Relaxed point defects in AgIn3Sb2Te2 (P-4m2)

Each is one defect in a periodic cell, named by the atoms that it adds and removes. Nearby atoms may have rearranged, and its site needn't be the most stable one. Unless it was free, the lattice is the bulk crystal's, which may come from another functional.

One Te vacancy (Ag6In18Sb12Te11), relaxed in r2SCAN+rVV10:
47
Lattice="-9.157 4.5785 0 -9.157 -9.157 0 -13.7356 -18.3141 13.0058" pbc="T T T"
Ag -9.189 -4.585 0.072
Ag -9.089 0.006 0.054
Ag -9.178 -9.157 0.163
Te -11.641 -9.084 1.426
Te -15.847 -4.645 1.39
Te -11.642 -4.648 1.387
Te -6.662 0.069 1.412
Te -6.825 -4.57 1.541
Te -11.451 0.006 1.529
In -11.489 -2.354 3.138
In -15.943 -11.379 3.175
In -11.52 -11.39 3.174
In -16.004 -6.857 3.169
In -6.802 -6.935 3.157
In -11.48 -6.85 3.187
Sb -18.306 -11.468 4.764
Sb -9.137 -6.889 4.783
Sb -18.332 -6.813 4.791
Sb -22.868 -11.49 4.904
Sb -13.755 -6.832 4.912
Sb -13.732 -11.423 4.965
In -18.34 -9.152 6.416
In -18.284 -13.748 6.487
In -9.152 -9.137 6.535
In -13.765 -13.783 6.587
In -13.703 -9.088 6.617
In -22.887 -13.741 6.658
Sb -11.415 -13.732 8.178
Sb -16.08 -9.148 8.164
Sb -20.54 -18.168 8.291
Sb -16.072 -18.17 8.287
Sb -20.525 -13.87 8.256
Sb -16.077 -13.875 8.272
In -20.57 -20.558 9.791
In -25.176 -15.98 9.783
In -20.607 -11.494 9.775
In -16.059 -11.482 9.772
In -20.25 -16.006 10.249
In -16.366 -16.022 10.257
Te -22.897 -20.606 11.449
Te -27.486 -20.845 11.511
Te -18.294 -20.357 11.523
Te -22.865 -15.999 11.499
Te -13.753 -16.046 11.502
Ag -18.304 -17.429 12.183
Ag -18.325 -14.616 12.173
Ag -27.458 -18.317 12.876

Zn in place of one In atom (Ag12In35Sb24Te24Zn, charge -1), relaxed in r2SCAN+rVV10:
96
Lattice="-9.157 0 13.0058 -13.7356 9.157 0 -13.7356 -9.157 0" pbc="T T T"
Ag -13.743 -4.578 -0.001
Ag -9.168 -4.592 0.002
Ag -27.471 -0.003 0.013
Ag -22.9 -0.002 0.003
Ag -9.165 -0.001 0.005
Ag -4.567 -0.002 0.007
Ag -18.304 4.57 0.001
Ag -9.168 4.59 0.001
Te -20.601 -4.574 1.546
Te -20.603 4.58 1.548
Te -16.023 -4.588 1.569
Te -11.457 -4.592 1.561
Te -25.181 0.004 1.57
Te -20.603 0.003 1.551
Te -16.029 0.004 1.558
Te -11.458 0.003 1.554
Te -6.866 0.004 1.552
Te -2.287 0.003 1.575
Te -16.021 4.596 1.569
Te -11.456 4.598 1.56
In -20.616 -2.287 3.229
In -16.02 -2.292 3.229
In -11.455 -2.295 3.223
In -6.858 -2.289 3.229
In -20.619 2.292 3.23
In -16.022 2.299 3.229
In -11.457 2.301 3.223
In -6.86 2.296 3.228
In -15.961 -6.87 3.272
In -25.248 -2.278 3.267
In -25.252 2.285 3.269
In -15.959 6.877 3.273
Sb -18.303 -6.88 4.854
Sb -22.909 -2.277 4.855
Sb -18.318 -2.292 4.861
Sb -13.736 -2.311 4.872
Sb -9.159 -2.293 4.858
Sb -22.911 2.278 4.854
Sb -18.32 2.293 4.862
Sb -13.737 2.309 4.872
Sb -9.16 2.293 4.857
Sb -18.3 6.881 4.856
Sb -27.469 -2.139 4.963
Sb -27.472 2.14 4.962
In -22.908 -4.569 6.506
In -18.305 -4.589 6.507
In -13.741 -4.645 6.472
In -31.984 0.001 6.538
Zn -27.468 0 6.507
In -22.962 0 6.535
In -18.33 0 6.513
In -13.74 -0.002 6.498
In -9.149 0 6.507
In -22.908 4.567 6.506
In -18.305 4.59 6.508
In -13.738 4.642 6.471
Sb -29.613 0.003 8.04
Sb -25.327 0.002 8.041
Sb -20.606 -4.577 8.143
Sb -20.633 0.001 8.14
Sb -11.447 0 8.147
Sb -6.847 0 8.136
Sb -25.2 4.563 8.149
Sb -20.606 4.579 8.142
Sb -25.2 -4.562 8.151
Sb -16.013 -4.592 8.155
Sb -16.031 0.001 8.154
Sb -16.011 4.596 8.153
In -29.751 -2.218 9.735
In -25.19 -2.22 9.733
In -29.751 2.224 9.737
In -25.191 2.224 9.733
In -20.592 -6.872 9.779
In -20.618 -2.284 9.782
In -16.03 -2.299 9.781
In -11.443 -2.3 9.773
In -20.618 2.287 9.781
In -16.03 2.303 9.78
In -11.441 2.3 9.774
In -20.593 6.874 9.779
Te -22.886 -6.876 11.447
Te -32.033 -2.285 11.434
Te -27.468 -2.294 11.43
Te -22.914 -2.293 11.436
Te -13.734 -2.294 11.448
Te -32.032 2.278 11.436
Te -27.469 2.287 11.432
Te -22.913 2.284 11.436
Te -13.733 2.286 11.447
Te -22.887 6.868 11.446
Te -18.324 -2.296 11.453
Te -18.324 2.29 11.452
Ag -27.461 -4.573 13.004
Ag -27.47 -0.002 12.996
Ag -22.902 -0.002 12.998
Ag -22.898 4.574 13.004

One Ag vacancy (Ag5In18Sb12Te12), relaxed in r2SCAN+rVV10:
47
Lattice="-9.157 4.5785 0 -9.157 -9.157 0 -13.7356 -18.3141 13.0058" pbc="T T T"
Ag -4.577 -4.577 0.005
Ag -13.854 -4.601 0.103
Ag -4.464 0.017 0.098
Te -11.221 -9.155 1.465
Te -16.255 -4.582 1.466
Te -11.463 -4.587 1.539
Te -6.901 -4.587 1.54
Te -11.414 0.009 1.544
Te -6.852 0.015 1.54
In -16.028 -11.442 3.208
In -11.433 -11.387 3.178
In -11.444 -6.923 3.18
In -6.87 -6.927 3.176
In -16.03 -6.81 3.188
In -11.434 -2.292 3.216
Sb -22.9 -11.459 4.838
Sb -13.723 -11.439 4.833
Sb -13.735 -6.864 4.832
Sb -9.156 -6.863 4.848
Sb -18.306 -11.447 4.875
Sb -18.316 -6.872 4.863
In -22.88 -13.742 6.507
In -18.309 -13.749 6.519
In -13.732 -13.735 6.48
In -18.314 -9.152 6.527
In -13.745 -9.152 6.492
In -9.155 -9.15 6.505
Sb -20.614 -18.297 8.152
Sb -16.022 -18.313 8.154
Sb -11.46 -13.75 8.164
Sb -20.596 -13.739 8.167
Sb -16.007 -13.748 8.158
Sb -16.017 -9.144 8.172
In -20.601 -20.596 9.784
In -25.116 -16.014 9.833
In -20.65 -16.027 9.837
In -15.97 -16.029 9.83
In -20.668 -11.452 9.834
In -16.031 -11.452 9.794
Te -27.486 -20.631 11.468
Te -22.892 -20.603 11.472
Te -18.303 -20.577 11.461
Te -18.308 -16.026 11.464
Te -22.884 -15.809 11.55
Te -13.742 -16.243 11.55
Ag -22.919 -22.998 12.911
Ag -22.868 -18.21 12.912

One interstitial H atom (Ag6HIn18Sb12Te12, charge +1), loosely relaxed in r2SCAN+rVV10:
49
Lattice="-9.157 4.5785 0 -9.157 -9.157 0 4.5785 0 13.0058" pbc="T T T"
Ag -4.568 -0.027 0.167
Ag -13.724 -4.112 0.413
Te -6.846 -4.579 1.521
Te -11.474 0 1.52
Te -6.917 0.004 1.549
Te -16.123 -4.586 1.552
Te -11.332 -4.589 1.554
Te -2.228 -0.005 1.554
In -11.449 -6.884 3.225
In -6.874 -6.849 3.209
In -11.421 -2.272 3.208
In -6.861 -2.303 3.199
In -2.286 -2.308 3.21
In -6.871 2.277 3.232
Sb -9.158 -6.869 4.829
Sb -13.728 -2.303 4.805
Sb -9.143 -2.287 4.831
Sb -4.579 -2.299 4.82
Sb -9.163 2.281 4.838
Sb -4.58 2.268 4.831
In -13.739 -4.589 6.439
In -4.562 -4.593 6.447
In -9.16 -4.584 6.452
In -9.15 -0.007 6.474
In -4.593 -0.023 6.47
In 0 0.001 6.456
Sb -11.453 -4.56 8.077
Sb -6.864 -4.551 8.071
Sb -2.287 -4.58 8.098
Sb -6.876 -0.005 8.113
Sb -2.292 -0.037 8.08
Sb 2.29 -0.032 8.084
In -6.733 -6.86 9.627
In -2.435 2.283 9.628
In -11.445 -2.286 9.725
In -6.83 -2.292 9.741
In -2.279 -2.307 9.749
In -6.891 2.275 9.75
Te -9.164 -7.102 11.256
Te -4.559 -6.881 11.406
Te -9.149 -2.289 11.378
Te -4.565 -2.298 11.409
Te -0.009 -2.23 11.433
Te -4.603 2.231 11.411
H -9.173 -5.543 11.996
Ag -4.511 -4.586 12.928
Ag -0.003 -4.557 12.932
Ag -4.604 4.54 12.882
Ag -4.61 -0.039 12.995

One interstitial H atom (Ag6HIn18Sb12Te12, charge -1), relaxed in r2SCAN+rVV10:
49
Lattice="-9.157 4.5785 0 -9.157 -9.157 0 4.5785 0 13.0058" pbc="T T T"
Ag -9.146 -0.015 0.004
Ag -4.711 -4.519 0.104
Ag -8.99 -4.548 0.177
Te -16.057 -4.685 1.362
Te -11.428 -4.533 1.535
Te -11.458 0.048 1.527
Te -6.858 -0.044 1.553
Te -2.279 0.021 1.56
Te -6.827 -4.797 1.812
In -6.848 -2.386 3.143
In -11.497 -6.831 3.21
In -2.289 -2.277 3.248
In -11.412 -2.241 3.214
In -6.887 2.304 3.181
In -6.883 -7.683 3.684
H -16.023 -4.593 4.76
Sb -9.116 -2.243 4.829
Sb -4.597 -2.214 4.842
Sb -4.612 2.346 4.846
Sb -9.247 -6.794 4.868
Sb -13.678 -2.19 4.852
Sb -9.156 2.32 4.855
In -13.703 -4.494 6.469
In -9.161 -4.504 6.501
In -4.574 -4.485 6.493
In -9.162 0.028 6.487
In -4.569 0.062 6.497
In -0.016 0.057 6.485
Sb -6.868 -4.567 8.127
Sb -2.291 -4.578 8.137
Sb -6.87 0.003 8.125
Sb 2.302 0.008 8.104
Sb -11.439 -4.591 8.154
Sb -2.299 -0.022 8.155
In -6.884 2.302 9.749
In -6.846 -6.877 9.751
In -11.443 -2.299 9.774
In -6.863 -2.285 9.777
In -2.31 -2.3 9.798
In -2.271 2.27 9.775
Te -9.13 -6.86 11.43
Te -4.58 -6.776 11.441
Te -0.003 -2.29 11.444
Te -9.157 -2.206 11.441
Te -4.591 2.266 11.413
Te -4.593 -2.334 11.475
Ag -4.659 -9.119 12.874
Ag -9.106 -4.522 12.95
Ag 0.008 0.008 13.004

One interstitial F atom (Ag6FIn18Sb12Te12, charge +1), loosely relaxed in r2SCAN+rVV10:
49
Lattice="-9.157 4.5785 0 -9.157 -9.157 0 4.5785 0 13.0058" pbc="T T T"
Ag -9.239 -0.069 0.01
Ag -4.565 -0.038 0.422
Ag -13.741 -3.931 0.454
Te -6.849 -4.599 1.541
Te -11.516 -0.01 1.541
Te -16.104 -4.595 1.565
Te -11.382 -4.6 1.578
Te -2.157 -0.063 1.622
Te -6.986 -0.035 1.615
In -11.419 -6.9 3.24
In -6.846 -6.883 3.236
In -11.443 -2.294 3.23
In -6.863 2.284 3.246
In -6.902 -2.357 3.253
In -2.293 -2.365 3.277
Sb -4.559 2.245 4.825
Sb -9.138 -6.872 4.857
Sb -4.612 -2.363 4.86
Sb -13.719 -2.311 4.868
Sb -9.178 -2.316 4.886
Sb -9.149 2.233 4.866
In -4.664 -0.05 6.44
In -0.002 -0.03 6.448
In -13.627 -4.628 6.454
In -9.159 -4.611 6.512
In -9.162 -0.036 6.524
In -4.615 -4.623 6.553
Sb -2.343 -0.125 8.004
Sb 2.348 -0.148 7.993
Sb -11.405 -4.657 8.198
Sb -6.914 -4.665 8.199
Sb -2.299 -4.67 8.15
Sb -6.889 -0.12 8.162
In -6.746 -7.07 9.639
In -2.339 -2.35 9.719
In -2.394 2.108 9.654
In -6.83 2.212 9.711
In -11.435 -2.36 9.819
In -6.871 -2.39 9.841
Te -0.002 -1.95 11.329
Te 0.014 1.794 11.27
Te -4.593 -6.913 11.442
F -8.987 -5.325 11.404
Te -4.581 2.186 11.419
Te -4.563 -2.341 11.455
Te -9.163 -2.048 11.474
Ag -0.032 -4.24 12.921
Ag -4.571 4.5 12.885
Ag -4.546 -4.622 12.996

One interstitial F atom (Ag12FIn36Sb24Te24, charge -1), relaxed in r2SCAN+rVV10:
97
Lattice="-9.157 0 13.0058 -13.7356 9.157 0 -13.7356 -9.157 0" pbc="T T T"
Ag -18.322 -4.593 0.011
Ag -9.212 -4.593 0.046
Ag -18.312 -0.003 0.011
Ag -13.733 -0.016 0.008
Ag -9.172 -0.012 0.009
Ag -4.585 0.001 0.018
Ag -18.317 4.593 0.004
Ag -13.726 4.581 0.026
Ag -9.167 4.562 0.002
Ag -13.678 -4.605 0.074
Te -16.03 -4.555 1.549
Te -25.184 -0.026 1.517
Te -20.608 4.607 1.545
Te -20.608 -4.593 1.559
Te -20.6 0.002 1.573
Te -16.021 0.002 1.568
Te -11.45 -0.02 1.578
Te -6.878 0.003 1.566
Te -2.292 0.007 1.572
Te -16.031 4.576 1.559
Te -11.439 4.574 1.573
Te -11.439 -4.695 1.662
In -16.079 -6.838 3.223
In -11.454 -2.353 3.206
In -20.594 -2.303 3.236
In -6.882 -2.283 3.25
In -20.555 2.317 3.216
In -16.017 2.289 3.245
In -11.45 2.286 3.227
In -6.887 2.287 3.249
In -16.052 6.862 3.241
In -25.189 -2.255 3.259
In -16.031 -2.283 3.253
In -25.185 2.049 3.429
Sb -18.342 -6.878 4.885
Sb -13.823 -6.775 4.87
Sb -22.879 -2.344 4.851
Sb -18.317 -2.283 4.884
Sb -13.73 -2.267 4.869
Sb -9.178 -2.272 4.872
Sb -18.296 2.278 4.885
Sb -13.73 2.292 4.876
Sb -9.173 2.285 4.881
Sb -22.809 2.376 4.868
Sb -13.762 6.827 4.851
Sb -18.332 6.879 4.884
F -25.186 0.134 4.983
In -23.152 0.019 6.338
In -27.228 0.029 6.35
In -22.887 -4.592 6.531
In -18.329 -4.579 6.518
In -13.768 -4.527 6.542
In -13.756 0.009 6.52
In -9.152 0.003 6.524
In -22.879 4.622 6.54
In -18.325 4.579 6.514
In -13.759 4.576 6.524
In -31.999 0 6.56
In -18.387 -0.004 6.557
Sb -29.628 -0.006 8.062
Sb -20.754 -0.014 8.064
Sb -25.192 -4.568 8.155
Sb -20.607 -4.573 8.178
Sb -16.05 -4.58 8.18
Sb -16.054 -0.004 8.154
Sb -11.454 0.004 8.155
Sb -6.855 0 8.16
Sb -25.191 4.568 8.156
Sb -20.599 4.572 8.183
Sb -16.041 4.586 8.167
Sb -25.183 -0.003 8.271
In -20.597 -6.87 9.803
In -25.172 -2.315 9.847
In -16.053 -2.286 9.804
In -11.449 -2.293 9.778
In -29.76 -2.237 9.755
In -20.61 -2.237 9.769
In -29.764 2.23 9.752
In -20.614 2.223 9.752
In -25.181 2.309 9.842
In -16.04 2.287 9.786
In -11.447 2.297 9.785
In -20.591 6.871 9.801
Te -13.738 -2.28 11.448
Te -18.331 2.269 11.447
Te -22.899 -6.865 11.462
Te -32.03 -2.299 11.458
Te -27.491 -2.304 11.469
Te -22.87 -2.333 11.492
Te -18.337 -2.311 11.472
Te -32.032 2.289 11.456
Te -27.495 2.294 11.471
Te -22.874 2.29 11.478
Te -13.74 2.279 11.45
Te -22.899 6.857 11.454
Ag -32.037 -0.003 13.004
Ag -9.174 -0.004 13.004

One interstitial P atom (Ag6In18PSb12Te12, charge -3), loosely relaxed in r2SCAN+rVV10:
49
Lattice="-9.157 4.5785 0 -9.157 -9.157 0 4.5785 0 13.0058" pbc="T T T"
Ag -9.043 -4.384 0.048
Ag -13.911 -4.154 0.166
Te -11.448 -4.33 1.405
Te -2.331 -0.014 1.38
Te -6.837 -0.102 1.485
Te -11.412 0.046 1.452
Te -6.794 -4.592 1.628
Te -16.159 -4.526 1.68
In -11.546 -6.737 2.903
In -2.279 -2.266 3.13
In -6.804 2.198 3.145
In -6.816 -2.299 3.271
In -11.504 -2.141 3.261
In -6.757 -6.831 3.416
Sb -9.325 -6.689 4.559
Sb -9.122 2.245 4.737
Sb -4.517 2.203 4.716
Sb -4.508 -2.401 4.848
Sb -9.139 -2.257 4.854
Sb -13.628 -2.638 4.997
In 0.051 0.128 6.079
In -4.576 -4.79 6.39
In -4.469 -0.059 6.43
In -9.271 -4.604 6.473
In -9.102 0.029 6.512
P -6.93 -8.131 7.032
In -5.167 3.706 7.093
Sb -11.646 -4.546 7.998
Sb -2.1 0.079 7.999
Sb -6.905 -4.92 8.051
Sb -2.308 -4.505 8.069
Sb -6.764 -0.061 8.092
Sb 1.261 0.072 9.2
In -6.259 2.389 9.424
In -6.86 -2.492 9.482
In -11.392 -2.272 9.629
In -2.198 -2.198 9.719
In -2.048 2.398 9.701
In -6.818 -6.785 10.248
Te -4.588 -2.292 11.237
Te 0.067 -2.359 11.326
Te -9.095 -2.185 11.26
Te -4.297 2.209 11.435
Te -4.33 -6.754 11.561
Te -9.271 -6.556 11.761
Ag -0.053 0.004 12.767
Ag -4.547 -0.11 12.945
Ag -4.577 4.553 12.88
Ag -0.036 -4.544 12.97

One interstitial P atom (Ag6In18PSb12Te12, charge -1), loosely relaxed in r2SCAN+rVV10:
49
Lattice="-9.157 4.5785 0 -9.157 -9.157 0 4.5785 0 13.0058" pbc="T T T"
Ag -4.531 0.289 0.054
Ag -4.618 -3.993 0.292
Ag -13.788 -3.598 0.582
Te -6.857 -0.014 1.521
Te -2.23 -0.048 1.53
Te -11.434 -4.562 1.636
Te -6.965 -4.606 1.582
Te -16.131 -4.549 1.642
Te -11.419 -0.027 1.581
In -11.424 -6.93 3.221
In -6.907 -2.303 3.217
In -2.273 -2.316 3.24
In -6.855 2.261 3.229
In -6.88 -6.869 3.325
In -11.398 -2.299 3.309
Sb -4.6 -2.376 4.8
Sb -4.561 2.185 4.819
Sb -9.188 -6.868 4.917
Sb -13.707 -2.362 4.875
Sb -9.129 -2.287 4.934
Sb -9.141 2.219 4.85
In -13.598 -4.695 6.47
In -4.575 -4.64 6.487
In -4.692 -0.109 6.455
In 0.006 -0.072 6.475
In -9.161 -4.584 6.579
In -9.133 -0.013 6.591
Sb 2.362 -0.255 7.986
Sb -2.355 -0.221 7.993
Sb -6.831 -4.802 8.126
Sb -2.311 -4.752 8.146
Sb -11.417 -4.757 8.245
Sb -6.872 -0.268 8.23
In -6.967 -7.208 9.7
In -2.301 -2.444 9.731
In -2.122 1.95 9.746
In -6.825 2.101 9.728
In -7.011 -2.65 9.94
In -11.42 -2.455 9.887
P 0.045 1.737 11.092
Te -9.081 -4.902 11.207
Te -4.67 -6.934 11.396
Te -4.593 -2.347 11.431
Te 0.016 -2.05 11.368
Te -4.488 2.198 11.355
Te -9.208 -1.58 11.483
Ag -4.552 4.492 12.882
Ag -4.651 -4.644 12.951
Ag -4.586 -0.036 12.975

One interstitial P atom (Ag6In18PSb12Te12, charge -2, atomic moments summing to 0.5 μB), loosely relaxed in r2SCAN+rVV10:
49
Lattice="-9.157 4.5785 0 -9.157 -9.157 0 4.5785 0 13.0058" pbc="T T T"
Ag -9.068 -4.38 0.074
Ag -13.934 -4.203 0.111
Te -11.488 -4.339 1.391
Te -2.357 0.032 1.442
Te -6.799 -0.084 1.483
Te -11.384 0.061 1.453
Te -6.784 -4.564 1.604
Te -16.154 -4.532 1.667
In -11.589 -6.689 2.961
In -2.298 -2.257 3.136
In -6.826 2.209 3.148
In -11.485 -2.14 3.233
In -6.825 -2.283 3.264
In -6.747 -6.817 3.373
Sb -9.317 -6.673 4.534
Sb -9.142 2.232 4.734
Sb -4.521 -2.425 4.845
Sb -4.571 2.158 4.79
Sb -9.144 -2.262 4.852
Sb -13.615 -2.625 4.958
In 0.021 0.127 6.024
In -4.578 -4.802 6.399
In -9.285 -4.609 6.464
In -4.444 -0.123 6.463
In -9.112 0.02 6.506
P -6.971 -8.076 6.966
In -14.306 -5.275 7.024
Sb -11.655 -4.549 8.042
Sb -2.072 0.077 8.014
Sb -6.911 -4.895 8.058
Sb -2.306 -4.513 8.072
Sb -6.763 -0.079 8.076
Sb 1.284 0.075 9.137
In -6.812 -2.485 9.536
In -6.373 2.321 9.492
In -11.406 -2.256 9.66
In -2.136 -2.209 9.712
In -2.09 2.386 9.728
In -6.778 -6.793 10.226
Te 0.167 -2.401 11.314
Te -4.522 -2.285 11.259
Te -9.089 -2.196 11.26
Te -4.349 2.231 11.444
Te -4.334 -6.756 11.595
Te -9.247 -6.609 11.719
Ag -0.022 -0.041 12.739
Ag -4.611 4.558 12.924
Ag -4.518 -0.098 12.951
Ag -9.155 -0.002 12.99

One interstitial P atom (Ag6In18PSb12Te12, atomic moments summing to 0.6 μB), loosely relaxed in r2SCAN+rVV10:
49
Lattice="-9.157 4.5785 0 -9.157 -9.157 0 4.5785 0 13.0058" pbc="T T T"
Ag -13.751 -4.646 0.083
Ag -4.585 0.098 0.06
P -4.678 2.293 1.229
Te -6.861 -4.595 1.498
Te -11.356 -4.376 1.515
Te -6.941 -0.233 1.536
Te -2.184 -0.168 1.479
Te -11.41 0.024 1.505
Te -16.098 -4.39 1.576
In -11.695 -6.864 2.948
In -6.728 2.251 3.019
In -2.232 -2.354 3.24
In -11.425 -2.176 3.236
In -6.941 -6.746 3.282
In -6.89 -2.431 3.253
Sb -9.357 -6.853 4.681
Sb -9.025 2.26 4.734
Sb -13.749 -2.258 4.823
Sb -4.558 -2.299 4.818
Sb -9.162 -2.296 4.886
Sb -4.598 2.271 4.892
In 0.02 0.015 6.32
In -9.217 -4.647 6.425
In -13.728 -4.56 6.455
In -4.526 -4.564 6.482
In -9.106 0.031 6.466
In -4.602 -0.035 6.503
Sb -6.885 -4.554 8.016
Sb -2.24 -0.05 8.019
Sb 2.27 -0.006 8.033
Sb -2.234 -4.577 8.126
Sb -11.46 -4.543 8.108
Sb -6.88 0.004 8.172
In -6.799 -6.855 9.599
In -2.35 2.256 9.603
In -6.9 -2.331 9.741
In -2.256 -2.272 9.734
In -11.411 -2.284 9.777
In -6.874 2.334 9.752
Te -9.151 -6.861 11.231
Te -4.576 -2.32 11.343
Te -4.596 -6.86 11.366
Te -4.549 2.254 11.37
Te -9.147 -2.344 11.501
Te 0.004 -2.211 11.474
Ag -13.675 -4.592 12.878
Ag -4.54 -4.581 12.931
Ag -4.581 -0.043 12.91
Ag -9.128 0.03 12.977

One interstitial P atom (Ag12In36PSb24Te24, charge +1), relaxed in r2SCAN+rVV10:
97
Lattice="-9.157 0 13.0058 -13.7356 9.157 0 -13.7356 -9.157 0" pbc="T T T"
Ag -18.296 -4.598 0.001
Ag -18.362 -0.008 0.027
Ag -13.736 -0.015 0.02
Ag -4.557 0.026 0.003
Ag -18.359 4.597 0.03
Ag -13.739 4.598 0.018
Te -20.601 -4.587 1.526
Te -11.471 -4.573 1.507
Te -25.206 0 1.497
Te -20.65 0.007 1.548
Te -16.048 0.014 1.524
Te -11.441 0.007 1.54
Te -6.863 0.019 1.528
Te -20.651 4.579 1.546
Te -16.047 4.577 1.526
Te -11.444 4.576 1.538
Te -16.009 -4.589 1.557
Te -2.273 0.021 1.557
In -16.135 -6.862 3.243
In -25.152 -2.275 3.181
In -20.604 -2.297 3.191
In -16.065 -2.271 3.19
In -11.42 -2.296 3.187
In -6.87 -2.275 3.19
In -25.168 2.289 3.165
In -20.629 2.294 3.227
In -16.037 2.295 3.211
In -11.457 2.293 3.213
In -6.896 2.295 3.208
In -16.062 6.861 3.193
Sb -22.882 -2.303 4.827
Sb -18.331 -2.283 4.842
Sb -9.147 -2.272 4.828
Sb -13.742 -2.205 4.769
Sb -27.44 2.285 4.833
Sb -18.324 2.291 4.836
Sb -13.748 2.293 4.84
Sb -13.735 6.79 4.768
Sb -18.332 6.864 4.841
Sb -18.38 -6.866 4.898
Sb -22.921 2.294 4.851
Sb -9.179 2.294 4.852
In -22.91 -4.573 6.491
In -18.362 -4.55 6.507
In -13.852 -4.422 6.457
In -27.585 -0.157 6.464
In -22.839 -0.014 6.453
In -18.309 0.009 6.483
In -13.752 0.021 6.496
In -9.174 0 6.486
In -4.627 -0.024 6.503
In -22.847 4.6 6.458
In -18.31 4.573 6.483
In -13.749 4.565 6.498
P -26.277 2.288 7.268
Sb -25.197 -4.558 8.126
Sb -20.639 -4.578 8.15
Sb -16.076 -4.54 8.148
Sb -29.815 -0.033 8.148
Sb -25.129 -0.008 8.101
Sb -20.585 -0.001 8.128
Sb -16.033 0.008 8.134
Sb -11.463 -0.015 8.121
Sb -6.903 0.007 8.146
Sb -25.138 4.584 8.1
Sb -20.588 4.586 8.126
Sb -16.034 4.577 8.133
In -29.697 2.291 9.716
In -20.583 2.293 9.747
In -20.598 -6.866 9.786
In -29.822 -2.312 9.788
In -25.261 -2.311 9.831
In -20.623 -2.285 9.767
In -16.08 -2.259 9.79
In -11.527 -2.262 9.821
In -16.027 2.293 9.77
In -11.449 2.291 9.752
In -20.625 6.87 9.763
In -25.168 2.293 9.934
Te -22.906 -6.871 11.434
Te -22.924 -2.265 11.432
Te -32.01 2.289 11.395
Te -18.31 2.287 11.434
Te -13.725 2.29 11.426
Te -22.93 6.837 11.421
Te -32.097 -2.292 11.458
Te -27.539 -2.29 11.479
Te -18.355 -2.289 11.459
Te -13.794 -2.285 11.478
Te -27.502 2.292 11.502
Te -22.823 2.288 11.491
Ag -22.913 -4.561 12.954
Ag -18.34 -4.599 12.978
Ag -32.07 0.024 12.974
Ag -18.317 0.011 12.997
Ag -9.185 -0.023 12.952
Ag -18.319 4.568 12.995

One interstitial Co atom (Ag6CoIn18Sb12Te12, charge +3, atomic moments summing to 2 μB), relaxed in r2SCAN+rVV10:
49
Lattice="-9.157 4.5785 0 -9.157 -9.157 0 4.5785 0 13.0058" pbc="T T T"
Ag -4.591 -4.556 0.037
Ag -9.078 -0.028 0.016
Te -11.577 -4.534 1.489
Te -6.943 -4.548 1.475
Te -11.42 -0.003 1.491
Te -6.761 -0.022 1.507
Te -16.098 -4.609 1.626
Te -2.213 -0.018 1.623
Co -9.15 -8.193 2.51
In -11.564 -6.719 3.231
In -6.819 -6.706 3.244
In -11.492 -2.255 3.188
In -6.883 -2.293 3.197
In -2.308 -2.408 3.282
In -6.893 2.165 3.27
Sb -9.192 -2.289 4.786
Sb -4.62 -2.309 4.842
Sb -9.201 -6.929 4.852
Sb -13.736 -2.283 4.879
Sb -9.175 2.221 4.884
Sb -4.617 2.26 4.903
In -13.774 -4.58 6.499
In -4.598 -4.562 6.514
In -9.175 -4.517 6.47
In -9.176 -0.065 6.517
In -4.576 -0.052 6.513
In -0.02 -0.077 6.529
Sb -11.467 -4.592 8.098
Sb -6.899 -4.582 8.116
Sb -2.312 -4.569 8.132
Sb -6.878 -0.007 8.12
Sb 2.27 0.002 8.144
Sb -2.302 -0.018 8.15
In -11.462 -2.287 9.723
In -2.288 2.292 9.748
In -6.89 -6.851 9.761
In -6.892 -2.283 9.76
In -2.293 -2.297 9.797
In -6.87 2.279 9.76
Te -4.591 -6.857 11.409
Te -9.172 -6.838 11.433
Te -4.609 -2.302 11.427
Te 0.018 -2.302 11.443
Te -9.201 -2.226 11.405
Te -4.57 2.232 11.421
Ag -9.265 -4.502 12.91
Ag 0.084 0.026 12.922
Ag -4.572 4.553 12.876
Ag -4.691 -4.577 12.981

One interstitial Co atom (Ag6CoIn18Sb12Te12, charge +1, atomic moments summing to 1.9 μB), loosely relaxed in r2SCAN+rVV10:
49
Lattice="-9.157 4.5785 0 -9.157 -9.157 0 4.5785 0 13.0058" pbc="T T T"
Ag -13.728 -0.055 0.037
Ag -9.071 -0.055 0.045
Ag -9.225 -4.594 0.051
Te -11.549 -4.529 1.547
Te -6.889 -4.533 1.537
Te -11.408 0.008 1.528
Te -6.756 0.01 1.538
Te -16.106 -4.507 1.632
Te -2.23 0.075 1.622
Co -9.171 3.525 2.604
In -11.464 -2.257 3.23
In -6.853 -2.269 3.223
In -2.368 -2.336 3.235
In -6.789 2.247 3.244
In -11.438 -6.748 3.283
In -6.888 -6.743 3.295
Sb -9.158 -2.28 4.825
Sb -9.17 -6.788 4.916
Sb -4.598 -2.27 4.891
Sb -13.736 -2.249 4.873
Sb -4.565 2.328 4.905
Sb -9.149 2.359 4.903
In -4.577 -4.558 6.541
In -13.749 -4.526 6.529
In -9.175 -0.029 6.489
In -4.579 0.024 6.524
In -9.157 -4.505 6.559
In 0 0.084 6.564
Sb -6.889 0.033 8.121
Sb -11.463 -4.518 8.161
Sb -6.864 -4.519 8.172
Sb -2.284 -4.516 8.151
Sb -2.304 0.043 8.161
Sb 2.295 0.064 8.177
In -6.854 -6.801 9.81
In -11.451 -2.226 9.787
In -6.874 -2.233 9.804
In -2.288 -2.239 9.803
In -6.867 2.321 9.753
In -2.28 2.342 9.777
Te 0.021 -2.366 11.433
Te -4.579 2.197 11.423
Te -9.161 -6.915 11.451
Te -4.574 -6.873 11.475
Te -9.177 -2.314 11.455
Te -4.581 -2.32 11.459
Ag 0.085 -0.086 12.943
Ag -4.596 4.488 12.891
Ag -9.247 -4.632 12.968
